Relaxed structures: Pnma LaLuO3(001) on Pnnm CaCl2(010)

1 cell of LaLuO3(001) on 2 of CaCl2(010), with [100] along [100]; the film is strained by +4.2% and −0.1% in the plane and −1.7% along its normal. The learned potential PET-MAD placed the film on the substrate, for up to three pairs of terminations. DFT then relaxed up to 6 Å on each side of the interface, with the rest of the substrate held and the rest of the film rigid, and the same atoms of each slab alone.

The interface (12 Ca, 24 Cl, 14 La, 14 Lu and 42 O atoms), relaxed in r2SCAN+rVV10:
106
Lattice="0 6.2035 0 -8.2848 0 0 0 0 51.84" pbc="T T F"
Cl -8.28 4.192 6.802
Cl -4.138 4.192 6.802
Ca -6.211 3.147 8.088
Ca -2.068 3.147 8.088
Cl -8.281 1.544 9.043
Cl -4.138 1.544 9.043
Cl -6.212 4.706 10.291
Cl -2.07 4.706 10.291
Ca -4.142 0 11.282
Ca 0 0 11.282
Cl -6.214 1.423 12.355
Cl -2.071 1.423 12.355
Cl -4.142 4.525 13.429
Cl 0 4.525 13.429
Ca -6.214 3.102 14.51
Ca -2.071 3.102 14.51
Cl -4.142 1.679 15.59
Cl 0 1.679 15.59
Cl -6.214 4.78 16.665
Cl -2.071 4.78 16.665
Ca -4.142 0 17.745
Ca 0 0 17.745
Cl -6.214 1.423 18.826
Cl -2.071 1.423 18.826
Cl -4.142 4.525 19.9
Cl 0 4.525 19.9
Ca -6.217 3.107 20.988
Ca -2.063 3.083 20.957
Cl -8.28 1.635 22.032
Cl -4.138 1.704 22.056
Cl -2.248 4.848 23.038
Cl -6.094 4.781 23.178
Ca -0.068 5.933 24.202
Ca -4.07 0.185 24.306
Cl -6.344 1.629 25.034
Cl -1.796 1.925 25.028
O -0.903 5.038 26.068
O -6.085 4.556 26.559
O -3.815 6.187 26.557
La -7.94 3.383 27.072
La -3.908 3.821 27.224
Lu -5.889 0.326 27.343
Lu -1.732 0.39 27.252
O -7.94 0.834 27.894
O -5.295 2.271 28.346
O -2.264 2.34 28.274
O -2.225 5.414 28.935
O -5.383 5.504 29.119
O -7.945 3.901 29.381
La -3.769 0.84 29.986
Lu -1.737 3.559 30.034
Lu -5.882 3.561 30.068
La -7.939 0.118 30.173
O -3.806 3.263 30.728
O -1.26 1.661 31.13
O -6.407 1.718 31.186
O -6.416 4.8 31.801
O -1.231 4.76 31.827
O -3.811 0.133 32.229
La -7.954 3.202 32.802
Lu -5.883 0.454 32.902
Lu -1.74 0.453 32.904
La -3.819 3.911 33.002
O -7.957 0.77 33.577
O -5.359 2.317 34.006
O -2.256 2.349 33.982
O -5.357 5.416 34.637
O -2.255 5.453 34.665
O -7.957 3.87 35.067
La -3.816 0.809 35.642
Lu -5.885 3.558 35.743
Lu -1.743 3.557 35.741
La -7.951 0.101 35.841
O -3.813 3.235 36.418
O -6.411 1.696 36.844
O -1.23 1.659 36.819
O -6.416 4.8 37.48
O -1.231 4.76 37.506
O -3.811 0.133 37.908
La -7.954 3.202 38.481
Lu -5.883 0.454 38.581
Lu -1.74 0.453 38.583
La -3.819 3.911 38.681
O -7.957 0.77 39.255
O -5.359 2.317 39.684
O -2.256 2.349 39.661
O -5.331 5.378 40.298
O -2.295 5.396 40.311
O -7.955 3.853 40.756
La -3.818 0.817 41.292
Lu -1.734 3.567 41.443
Lu -5.896 3.563 41.45
La -7.961 0.052 41.57
O -3.814 3.236 42.123
O -6.172 1.517 42.296
O -1.463 1.519 42.293
O -6.428 4.837 43.201
O -1.199 4.837 43.199
O -3.815 0.062 43.935
Lu -5.89 0.69 44.18
Lu -1.742 0.691 44.178
La -3.817 3.812 44.339
La -7.959 3.342 44.455
O -7.958 0.939 44.562
O -5.684 2.66 45.024
O -1.944 2.661 45.024

The strained slab of Pnma LaLuO3(001) alone (14 La, 14 Lu and 42 O atoms), relaxed in r2SCAN+rVV10:
70
Lattice="0 6.2035 0 -8.2848 0 0 0 0 32" pbc="T T F"
O -6.091 4.467 6.739
O -1.543 4.466 6.742
O -3.816 0.019 7.168
La -7.959 3.307 7.425
La -3.817 3.791 7.389
Lu -5.873 0.221 7.584
Lu -1.76 0.22 7.59
O -7.959 0.805 7.833
O -5.384 2.253 8.563
O -2.255 2.25 8.565
O -5.566 5.536 9.416
O -2.064 5.534 9.424
O -7.961 3.858 9.652
La -3.816 0.835 10.197
Lu -5.888 3.534 10.315
Lu -1.748 3.529 10.321
La -7.956 0.088 10.444
O -3.82 3.257 10.954
O -6.417 1.702 11.436
O -1.214 1.687 11.428
O -1.235 4.747 12.086
O -6.419 4.787 12.06
O -3.815 0.12 12.488
La -7.958 3.189 13.061
Lu -5.887 0.441 13.161
Lu -1.744 0.441 13.163
La -3.823 3.898 13.261
O -7.961 0.757 13.836
O -2.26 2.336 14.241
O -5.363 2.304 14.265
O -5.361 5.403 14.897
O -2.258 5.44 14.924
O -7.961 3.857 15.326
La -3.82 0.796 15.901
Lu -5.889 3.545 16.002
Lu -1.747 3.544 16
La -7.955 0.088 16.1
O -3.817 3.222 16.677
O -1.234 1.647 17.078
O -6.415 1.683 17.103
O -6.419 4.787 17.739
O -1.235 4.747 17.765
O -3.815 0.12 18.167
La -7.958 3.189 18.74
Lu -5.887 0.441 18.84
Lu -1.744 0.441 18.842
La -3.823 3.898 18.94
O -7.961 0.757 19.515
O -5.363 2.304 19.944
O -2.26 2.336 19.92
O -5.335 5.365 20.557
O -2.299 5.383 20.57
O -7.958 3.84 21.015
La -3.822 0.804 21.552
Lu -5.899 3.55 21.709
Lu -1.738 3.554 21.703
La -7.965 0.039 21.829
O -3.817 3.224 22.382
O -6.176 1.504 22.555
O -1.466 1.506 22.552
O -6.432 4.824 23.46
O -1.203 4.824 23.458
O -3.819 0.049 24.194
Lu -5.893 0.677 24.439
Lu -1.746 0.678 24.437
La -3.82 3.799 24.598
La -7.963 3.33 24.715
O -7.962 0.926 24.822
O -5.688 2.647 25.284
O -1.948 2.648 25.283
